Relaxed surfaces of YCsTe4 (P4/nbm)

Miller indices refer to the conventional cell with roughly a = 6.9 Å, c = 9.2 Å. A slab's termination, or an adsorbate's site, needn't be the most stable one. Unless it was free, the lattice is the bulk crystal's, which may come from another functional.

A (001) slab (4 Cs, 16 Te and 4 Y atoms), relaxed in r2SCAN+rVV10:
24
Lattice="6.8596 0 0 0 6.8596 0 0 0 35.1675" pbc="T T F"
Cs 5.145 5.145 8.503
Te 4.136 0.743 11.067
Te 6.154 2.686 11.067
Te 2.686 4.136 11.067
Te 0.743 6.154 11.067
Y 1.715 1.715 12.881
Y 5.145 5.145 12.896
Te 6.136 0.726 14.706
Te 4.154 2.704 14.706
Te 0.726 4.154 14.706
Te 2.704 6.136 14.706
Cs 1.715 1.715 17.591
Cs 5.145 5.145 17.576
Te 4.155 0.724 20.462
Te 6.134 2.706 20.462
Te 2.706 4.155 20.462
Te 0.724 6.134 20.462
Y 1.715 1.715 22.272
Y 5.145 5.145 22.286
Te 6.116 0.706 24.101
Te 4.173 2.724 24.101
Te 0.706 4.173 24.101
Te 2.724 6.116 24.101
Cs 1.715 1.715 26.664

A (001) slab (4 Cs, 16 Te and 4 Y atoms), relaxed in r2SCAN+rVV10 with the first 8 atoms held:
24
Lattice="6.8596 0 0 0 6.8596 0 0 0 32.2898" pbc="T T F"
Cs 1.715 1.715 14.706
Cs 5.145 5.145 14.706
Te 4.155 0.725 17.584
Te 6.135 2.705 17.584
Te 2.705 4.155 17.584
Te 0.725 6.135 17.584
Y 1.715 1.715 19.403
Y 5.145 5.145 19.403
Te 4.156 0.726 8.203
Te 6.133 2.703 8.203
Te 2.703 4.156 8.203
Te 0.726 6.133 8.203
Y 1.715 1.715 10.005
Y 5.145 5.145 10.005
Te 6.133 0.726 11.905
Te 4.156 2.703 11.905
Te 0.726 4.156 11.905
Te 2.703 6.133 11.905
Te 6.15 0.709 21.245
Te 4.139 2.72 21.245
Te 0.709 4.139 21.245
Te 2.72 6.15 21.245
Cs 1.715 1.715 23.914
Cs 5.145 5.145 23.914

A (110) slab (6 Cs, 24 Te and 6 Y atoms), relaxed in r2SCAN+rVV10:
36
Lattice="9.3938 0 0 0 9.701 0 0 0 30.9315" pbc="T T F"
Te 0.845 2.191 8.313
Te 8.549 7.51 8.313
Te 7.731 2.497 9.357
Te 1.663 7.204 9.357
Cs 4.697 0 10.509
Cs 4.697 4.85 10.481
Y 0 0 10.64
Y 0 4.85 10.686
Te 1.81 2.426 11.498
Te 7.584 7.275 11.498
Te 7.566 1.011 13.049
Te 1.828 8.69 13.049
Te 7.549 3.819 13.056
Te 1.844 5.882 13.056
Te 1.853 2.439 14.375
Te 7.541 7.262 14.375
Y 0 0 15.466
Cs 4.697 0 15.466
Y 0 4.85 15.466
Cs 4.697 4.85 15.466
Te 7.541 2.439 16.556
Te 1.853 7.262 16.556
Te 1.828 1.011 17.883
Te 1.844 3.819 17.875
Te 7.549 5.882 17.875
Te 7.566 8.69 17.883
Te 7.584 2.426 19.433
Te 1.81 7.275 19.433
Y 0 4.85 20.245
Y 0 0 20.291
Cs 4.697 0 20.422
Cs 4.697 4.85 20.45
Te 1.663 2.497 21.574
Te 7.731 7.204 21.574
Te 8.549 2.191 22.619
Te 0.845 7.51 22.619

A (111) slab (6 Cs, 24 Te and 6 Y atoms), relaxed in r2SCAN+rVV10 with the first 14 atoms held:
36
Lattice="9.701 0 0 4.8505 10.5721 0 0 0 29.3096" pbc="T T F"
Cs 4.85 0.835 12.5
Cs 9.701 0.835 12.5
Te 7.276 3.863 12.909
Te 5.876 7.738 13.334
Te 8.676 7.738 13.334
Te 12.126 7.095 14.579
Te 2.425 2.922 14.731
Y 4.85 5.009 14.655
Y 9.701 5.009 14.655
Te 5.876 2.28 15.975
Te 8.676 2.28 15.975
Te 7.276 6.155 16.4
Cs 4.85 9.182 16.81
Cs 9.701 9.182 16.81
Te 11.218 9.04 8.297
Te 12.018 6.412 8.516
Cs 1.744 2.346 8.559
Te 13.999 9.742 8.957
Te 7.372 9.224 9.797
Te 7.299 5.135 10.362
Y 4.912 7.217 10.465
Y 9.695 7.22 10.464
Te 3.809 4.458 11.603
Te 10.716 4.478 11.701
Te 12.146 8.401 12.088
Te 2.405 1.616 17.221
Te 3.836 5.539 17.608
Te 10.742 5.56 17.707
Y 4.856 2.798 18.845
Y 9.639 2.8 18.845
Te 7.252 4.882 18.947
Te 7.179 0.793 19.512
Te 0.553 0.275 20.353
Te 2.534 3.605 20.794
Cs 12.808 7.672 20.75
Te 3.333 0.978 21.013

A (112) slab (8 Cs, 32 Te and 8 Y atoms), relaxed in r2SCAN+rVV10 with the first 20 atoms held:
48
Lattice="9.701 0 0 0 13.5038 0 0 0 29.1162" pbc="T T F"
Te 7.276 1.837 12.23
Te 7.276 9.325 12.99
Te 1.025 0.831 13.204
Te 3.825 0.831 13.204
Cs 0 4.575 13.584
Cs 4.85 4.575 13.584
Y 0 11.327 13.584
Y 4.85 11.327 13.584
Te 1.025 8.319 13.964
Te 3.825 8.319 13.964
Te 7.276 13.329 14.178
Te 7.276 7.313 14.938
Te 2.425 11.856 15.604
Te 2.425 5.841 16.365
Te 5.876 10.85 16.578
Te 8.676 10.85 16.578
Cs 0 1.091 16.958
Cs 4.85 1.091 16.958
Y 0 7.843 16.958
Y 4.85 7.843 16.958
Te 7.276 1.698 8.366
Te 2.425 2.606 9.428
Te 2.425 12.746 9.444
Te 5.736 4.16 9.773
Te 8.815 4.16 9.773
Cs 4.888 8.054 10.131
Cs 9.663 8.054 10.131
Y 4.943 1.151 10.301
Y 9.608 1.151 10.301
Te 2.425 5.201 10.45
Te 5.882 11.722 10.545
Te 8.67 11.722 10.545
Te 2.425 10.818 11.497
Te 5.883 4.828 17.085
Te 8.669 4.828 17.085
Te 2.425 9.853 17.584
Te 2.425 3.794 18.286
Te 7.276 8.317 19.044
Y 5.039 4.27 19.937
Y 9.512 4.27 19.937
Te 7.276 2.205 20.041
Te 1.025 7.246 19.974
Te 3.825 7.246 19.974
Cs 0.008 11.238 20.298
Cs 4.842 11.238 20.298
Te 1.002 1.613 20.855
Te 3.849 1.613 20.855
Te 7.276 6.224 20.93
